Relaxed point defects in Pb3CdI8 (P63mc)

Each is one defect in a periodic cell, named by the atoms that it adds and removes. Nearby atoms may have rearranged, and its site needn't be the most stable one. Unless it was free, the lattice is the bulk crystal's, which may come from another functional.

Tl in place of one Pb atom (Cd6I48Pb17Tl, charge +1), relaxed in r2SCAN+rVV10:
72
Lattice="0 0 13.9802 13.4981 7.7931 0 0 15.5863 0" pbc="T T T"
Pb 0.028 2.575 0.015
Pb 2.291 6.495 0.021
Pb 6.754 6.52 0.007
Pb 4.506 10.382 0.009
Pb 2.228 14.264 0.006
Tl 11.255 14.292 0.013
I 11.138 11.805 1.746
I 13.347 15.65 1.749
I 2.404 3.809 1.794
I 9.026 7.98 1.79
I 2.099 11.573 1.797
I 6.925 11.617 1.76
I 4.508 15.736 1.787
I 6.631 19.398 1.786
I 11.389 19.397 1.76
I 4.489 7.789 1.948
I 13.486 7.815 1.929
I 9.158 15.501 1.862
I 4.495 2.602 5.112
I 0.002 10.371 5.081
I 9.013 10.399 5.086
I 0.003 2.759 5.163
I 2.111 6.407 5.166
I 6.883 6.413 5.179
I 4.508 10.571 5.172
I 2.388 14.222 5.169
I 6.61 14.221 5.157
I 11.398 14.2 5.181
I 8.997 18.342 5.159
I 11.103 21.983 5.167
Pb 2.236 1.296 7
Cd 0.003 5.194 6.975
Pb 4.495 5.209 7.004
Pb 2.266 9.088 6.986
Pb 6.749 9.093 6.994
Pb 11.258 9.08 6.981
Pb 0.004 12.989 6.982
Cd 4.504 12.995 6.976
Pb 9 13.002 6.985
Pb 6.757 16.883 6.991
Pb 11.241 16.878 6.983
Cd 8.996 20.777 6.978
I 2.083 3.989 8.81
I 6.885 3.979 8.782
I 0.007 7.64 8.774
I 9.004 7.628 8.783
I 2.397 11.771 8.782
I 6.631 11.779 8.792
I 11.385 11.763 8.775
I 4.498 15.422 8.783
I 11.111 19.546 8.788
I 4.507 7.805 8.947
I 8.998 15.592 8.933
I 13.49 23.361 8.936
I 4.522 12.995 12.11
I 8.991 20.761 12.097
I 2.356 1.374 12.173
I 4.478 5.055 12.177
I 2.103 9.168 12.194
I 6.906 9.202 12.158
I 11.095 9.216 12.192
I 9.151 12.967 12.23
I 13.356 13.083 12.168
I 11.363 16.783 12.228
I 6.576 16.982 12.159
I 13.484 20.581 12.151
Cd 4.494 2.601 13.967
Pb 11.255 6.502 13.964
Cd 0 10.395 13.964
Cd 8.993 10.39 13.963
Pb 6.726 14.315 13.976
Pb 8.966 18.198 13.976

Tl in place of one Pb atom (Cd16I128Pb47Tl, charge -1), relaxed in r2SCAN+rVV10:
192
Lattice="-8.9987 -15.5863 0 -17.9975 0 0 0 0 -27.9605" pbc="T T T"
Pb -15.676 -9.102 -27.943
Tl -11.281 -9.071 -27.937
Pb -13.455 -5.26 -27.938
Pb -4.501 -5.218 -27.944
Pb -2.231 -1.288 -27.948
I -22.507 -15.421 -26.174
I -13.513 -15.448 -26.193
I -24.618 -11.765 -26.176
I -20.392 -11.766 -26.174
I -15.628 -11.783 -26.152
I -18.005 -7.641 -26.184
I -20.098 -3.98 -26.172
I -15.88 -3.967 -26.18
I -6.875 -3.946 -26.186
I -11.402 -11.93 -26.129
I -8.87 -7.536 -26.13
I -11.114 -3.952 -26.148
I -22.484 -7.795 -26.013
I -17.99 -0.01 -26.016
I -8.999 0.001 -26.011
I -13.658 -7.707 -25.914
I -22.498 -12.986 -22.845
I -13.509 -12.993 -22.843
I -18.001 -12.832 -22.782
I -8.995 -12.83 -22.785
I -20.109 -9.174 -22.784
I -15.896 -9.174 -22.774
I -11.107 -9.173 -22.797
I -6.879 -9.17 -22.784
I -17.995 -5.195 -22.849
I -8.999 -5.18 -22.839
I -13.498 -5.022 -22.773
I -4.498 -5.034 -22.785
I -15.607 -1.376 -22.783
I -11.381 -1.37 -22.782
I -6.611 -1.377 -22.782
I -2.385 -1.377 -22.786
Pb -24.756 -14.291 -20.968
Pb -20.238 -14.291 -20.965
Pb -15.76 -14.293 -20.962
Pb -11.24 -14.293 -20.972
Pb -22.497 -10.379 -20.967
Cd -17.998 -10.391 -20.988
Pb -13.497 -10.38 -20.974
Cd -9.001 -10.388 -21
Pb -20.254 -6.499 -20.972
Pb -15.741 -6.497 -20.968
Pb -11.257 -6.5 -20.972
Pb -6.739 -6.497 -20.971
Pb -17.997 -2.587 -20.972
Cd -13.498 -2.595 -20.988
Pb -8.999 -2.582 -20.963
Cd -4.499 -2.596 -20.994
I -20.107 -11.607 -19.173
I -15.884 -11.606 -19.175
I -11.11 -11.609 -19.181
I -6.891 -11.607 -19.178
I -17.999 -7.951 -19.176
I -8.998 -7.955 -19.182
I -15.615 -3.818 -19.174
I -11.387 -3.816 -19.176
I -6.608 -3.816 -19.176
I -2.39 -3.814 -19.179
I -13.497 -0.163 -19.175
I -4.497 -0.163 -19.176
I -18.004 -15.582 -19.013
I -13.497 -7.793 -19.024
I -4.498 -7.79 -19.021
I -0.001 0 -19.022
I -24.615 -14.211 -15.794
I -20.386 -14.208 -15.794
I -15.616 -14.211 -15.794
I -11.385 -14.208 -15.793
I -22.497 -10.548 -15.794
I -13.498 -10.549 -15.795
I -17.998 -10.391 -15.848
I -9 -10.391 -15.849
I -20.115 -6.418 -15.794
I -15.885 -6.415 -15.793
I -11.116 -6.418 -15.794
I -6.886 -6.415 -15.794
I -17.998 -2.755 -15.794
I -8.999 -2.756 -15.794
I -13.499 -2.598 -15.849
I -4.5 -2.598 -15.849
Cd -22.497 -12.989 -14
Pb -17.998 -13.001 -13.972
Cd -13.498 -12.989 -14
Pb -8.999 -13.001 -13.972
Pb -20.258 -9.086 -13.972
Pb -15.738 -9.086 -13.972
Pb -11.259 -9.086 -13.972
Pb -6.738 -9.086 -13.972
Cd -17.998 -5.195 -14
Pb -13.498 -5.208 -13.972
Cd -8.999 -5.196 -14
Pb -4.499 -5.207 -13.972
Pb -15.759 -1.293 -13.972
Pb -11.238 -1.293 -13.972
Pb -6.76 -1.293 -13.972
Pb -2.239 -1.293 -13.972
I -22.499 -15.425 -12.194
I -13.499 -15.425 -12.193
I -24.606 -11.771 -12.193
I -20.384 -11.768 -12.193
I -15.608 -11.772 -12.193
I -11.385 -11.769 -12.191
I -17.999 -7.631 -12.193
I -9 -7.632 -12.193
I -20.106 -3.978 -12.192
I -15.885 -3.976 -12.193
I -11.108 -3.978 -12.193
I -6.886 -3.976 -12.192
I -13.497 -7.793 -12.033
I -4.498 -7.793 -12.033
I -8.998 0 -12.033
I 0.001 0 -12.033
I -22.49 -12.99 -8.872
I -13.496 -12.986 -8.866
I -17.992 -5.196 -8.867
I -8.998 -5.197 -8.865
I -18 -12.833 -8.814
I -8.999 -12.828 -8.807
I -20.102 -9.17 -8.812
I -15.878 -9.169 -8.808
I -11.112 -9.17 -8.799
I -6.885 -9.169 -8.809
I -13.495 -5.041 -8.805
I -4.499 -5.038 -8.805
I -15.608 -1.385 -8.812
I -11.38 -1.372 -8.815
I -6.608 -1.382 -8.812
I -2.382 -1.377 -8.808
Pb -24.752 -14.294 -6.984
Pb -20.237 -14.293 -6.977
Pb -15.761 -14.294 -6.983
Pb -11.238 -14.291 -6.976
Pb -22.494 -10.381 -6.985
Cd -17.999 -10.393 -7.009
Pb -13.499 -10.38 -6.97
Cd -8.998 -10.391 -7.001
Pb -20.254 -6.501 -6.978
Pb -15.736 -6.501 -6.974
Pb -11.256 -6.498 -6.969
Pb -6.741 -6.502 -6.975
Pb -17.995 -2.588 -6.979
Cd -13.497 -2.595 -7.01
Pb -9 -2.582 -6.984
Cd -4.501 -2.597 -7.006
I -20.114 -11.609 -5.205
I -15.903 -11.612 -5.213
I -11.105 -11.608 -5.194
I -6.877 -11.615 -5.218
I -17.996 -7.956 -5.2
I -8.997 -7.96 -5.195
I -15.608 -3.815 -5.198
I -11.391 -3.797 -5.214
I -6.614 -3.815 -5.202
I -2.391 -3.813 -5.203
I -13.499 -0.16 -5.205
I -4.502 -0.162 -5.203
I -22.496 -7.796 -5.047
I -13.494 -7.794 -5.035
I -17.993 -0.001 -5.047
I -9 0 -5.044
I -13.617 -10.646 -1.869
I -8.889 -10.454 -1.928
I -18.007 -10.391 -1.87
I -11.087 -6.26 -1.87
I -13.502 -2.601 -1.86
I -4.5 -2.603 -1.875
I -24.605 -14.22 -1.818
I -20.393 -14.204 -1.817
I -15.621 -14.23 -1.808
I -11.383 -14.235 -1.848
I -22.489 -10.552 -1.816
I -20.104 -6.415 -1.819
I -15.872 -6.423 -1.814
I -6.863 -6.406 -1.84
I -17.994 -2.768 -1.819
I -8.984 -2.736 -1.804
Cd -22.519 -12.977 -0.029
Pb -17.995 -12.993 -0.007
Pb -9.037 -12.96 -0.015
Cd -13.468 -12.949 -0.026
Pb -20.261 -9.086 0.002
Pb -6.795 -9.074 -0.01
Cd -17.974 -5.209 -0.011
Cd -9.022 -5.232 -0.02
Pb -15.761 -1.294 0.003
Pb -11.245 -1.297 -0.004
Pb -6.76 -1.29 0.002

Tl in place of one Pb atom (Cd16I128Pb47Tl, atomic moments summing to 0.7 μB), relaxed in r2SCAN+rVV10:
192
Lattice="-8.9987 -15.5863 0 -17.9975 0 0 0 0 -27.9605" pbc="T T T"
Pb -17.996 -12.997 -27.951
Pb -20.256 -9.086 -27.954
Tl -11.259 -9.082 -27.95
Pb -4.499 -5.21 -27.957
Pb -15.757 -1.294 -27.956
Pb -11.241 -1.297 -27.952
Pb -6.759 -1.292 -27.954
Pb -15.718 -9.088 -27.944
Pb -13.488 -5.225 -27.947
I -22.503 -15.421 -26.176
I -13.499 -15.416 -26.179
I -24.613 -11.774 -26.179
I -20.39 -11.768 -26.175
I -15.609 -11.773 -26.169
I -11.392 -11.753 -26.182
I -17.992 -7.633 -26.175
I -9.016 -7.634 -26.178
I -20.103 -3.981 -26.178
I -15.881 -3.98 -26.175
I -11.109 -3.976 -26.167
I -6.891 -3.977 -26.178
I -8.999 -15.578 -26.023
I -13.476 -7.806 -26
I -4.504 -7.796 -26.019
I -8.997 -0.001 -26.016
I -22.497 -12.987 -22.852
I -13.496 -12.988 -22.853
I -17.996 -5.195 -22.851
I -8.997 -5.194 -22.852
I -17.999 -12.825 -22.786
I -9.002 -12.825 -22.788
I -20.106 -9.173 -22.788
I -15.884 -9.168 -22.787
I -11.106 -9.174 -22.788
I -6.886 -9.169 -22.788
I -13.501 -5.032 -22.788
I -4.501 -5.033 -22.788
I -15.607 -1.38 -22.788
I -11.386 -1.377 -22.786
I -6.607 -1.38 -22.788
I -2.385 -1.376 -22.788
Pb -24.757 -14.291 -20.968
Pb -20.239 -14.292 -20.967
Pb -15.757 -14.292 -20.967
Pb -11.239 -14.293 -20.967
Pb -22.498 -10.379 -20.968
Cd -17.998 -10.39 -20.991
Pb -13.498 -10.379 -20.968
Cd -8.999 -10.39 -20.992
Pb -20.256 -6.498 -20.967
Pb -15.739 -6.499 -20.967
Pb -11.259 -6.499 -20.968
Pb -6.739 -6.499 -20.967
Pb -17.998 -2.587 -20.968
Cd -13.499 -2.597 -20.991
Pb -8.999 -2.586 -20.968
Cd -4.499 -2.598 -20.991
I -20.108 -11.609 -19.181
I -15.891 -11.603 -19.183
I -11.11 -11.608 -19.181
I -6.894 -11.603 -19.182
I -17.997 -7.961 -19.18
I -8.998 -7.958 -19.183
I -15.608 -3.816 -19.181
I -11.393 -3.811 -19.183
I -6.61 -3.816 -19.182
I -2.394 -3.81 -19.18
I -13.497 -0.165 -19.182
I -4.499 -0.167 -19.181
I -13.499 -7.793 -19.022
I -4.5 -7.793 -19.022
I -8.999 0 -19.022
I 0 0 -19.022
I -17.999 -10.391 -15.852
I -9 -10.391 -15.852
I -13.499 -2.598 -15.852
I -4.501 -2.598 -15.852
I -24.61 -14.209 -15.793
I -20.386 -14.206 -15.791
I -15.611 -14.209 -15.793
I -11.387 -14.206 -15.791
I -22.495 -10.551 -15.791
I -13.497 -10.551 -15.791
I -20.111 -6.416 -15.793
I -15.886 -6.413 -15.791
I -11.112 -6.416 -15.793
I -6.888 -6.413 -15.791
I -17.996 -2.758 -15.792
I -8.997 -2.758 -15.791
Cd -22.497 -12.988 -13.999
Pb -17.997 -13 -13.973
Cd -13.498 -12.988 -13.999
Pb -8.998 -13 -13.973
Pb -20.257 -9.086 -13.973
Pb -15.739 -9.086 -13.972
Pb -11.258 -9.086 -13.973
Pb -6.74 -9.086 -13.972
Cd -17.997 -5.195 -13.999
Pb -13.498 -5.207 -13.973
Cd -8.999 -5.195 -13.999
Pb -4.499 -5.207 -13.973
Pb -15.758 -1.293 -13.973
Pb -11.239 -1.293 -13.972
Pb -6.759 -1.293 -13.973
Pb -2.24 -1.293 -13.972
I -22.498 -15.422 -12.194
I -13.5 -15.422 -12.194
I -24.604 -11.772 -12.194
I -20.386 -11.769 -12.193
I -15.606 -11.772 -12.194
I -11.387 -11.769 -12.193
I -17.999 -7.629 -12.194
I -9 -7.629 -12.194
I -20.105 -3.979 -12.194
I -15.886 -3.976 -12.193
I -11.106 -3.979 -12.194
I -6.888 -3.976 -12.193
I -13.498 -7.793 -12.035
I -4.499 -7.793 -12.035
I -8.998 0 -12.035
I 0 0 -12.035
I -22.496 -12.988 -8.868
I -13.498 -12.988 -8.868
I -17.997 -5.195 -8.868
I -8.998 -5.194 -8.868
I -17.998 -12.827 -8.804
I -9 -12.827 -8.804
I -20.108 -9.176 -8.804
I -15.885 -9.171 -8.803
I -11.109 -9.175 -8.804
I -6.886 -9.171 -8.804
I -13.499 -5.034 -8.805
I -4.501 -5.034 -8.804
I -15.608 -1.382 -8.804
I -11.385 -1.378 -8.803
I -6.609 -1.382 -8.804
I -2.387 -1.377 -8.803
Pb -24.755 -14.293 -6.982
Pb -20.238 -14.293 -6.982
Pb -15.756 -14.293 -6.982
Pb -11.24 -14.293 -6.983
Pb -22.497 -10.38 -6.982
Cd -17.998 -10.391 -7.008
Pb -13.499 -10.38 -6.983
Cd -9 -10.391 -7.009
Pb -20.256 -6.499 -6.982
Pb -15.739 -6.5 -6.983
Pb -11.257 -6.5 -6.983
Pb -6.74 -6.5 -6.983
Pb -17.998 -2.588 -6.983
Cd -13.499 -2.599 -7.008
Pb -8.999 -2.587 -6.983
Cd -4.5 -2.599 -7.008
I -20.106 -11.608 -5.197
I -15.891 -11.603 -5.195
I -11.111 -11.611 -5.203
I -6.896 -11.602 -5.193
I -17.995 -7.962 -5.198
I -8.996 -7.959 -5.202
I -15.608 -3.816 -5.198
I -11.393 -3.812 -5.195
I -6.61 -3.816 -5.199
I -2.394 -3.81 -5.198
I -13.495 -0.17 -5.196
I -4.498 -0.169 -5.199
I -13.498 -7.793 -5.04
I -4.499 -7.794 -5.041
I -8.998 -0.001 -5.038
I 0 -0.001 -5.042
I -17.988 -10.386 -1.869
I -9.021 -10.373 -1.886
I -13.499 -2.609 -1.873
I -4.503 -2.598 -1.872
I -24.611 -14.212 -1.817
I -20.388 -14.204 -1.811
I -15.602 -14.205 -1.809
I -11.39 -14.21 -1.823
I -22.498 -10.548 -1.812
I -13.481 -10.547 -1.805
I -20.109 -6.418 -1.813
I -15.883 -6.417 -1.812
I -11.102 -6.431 -1.805
I -6.882 -6.412 -1.814
I -17.995 -2.76 -1.813
I -8.995 -2.769 -1.809
Cd -22.502 -12.987 -0.02
Cd -13.487 -12.97 -0.018
Pb -9.008 -12.983 -0.015
Pb -6.757 -9.088 -0.002
Cd -17.994 -5.199 -0.02
Cd -9.008 -5.212 -0.014
Pb -2.239 -1.291 0.002
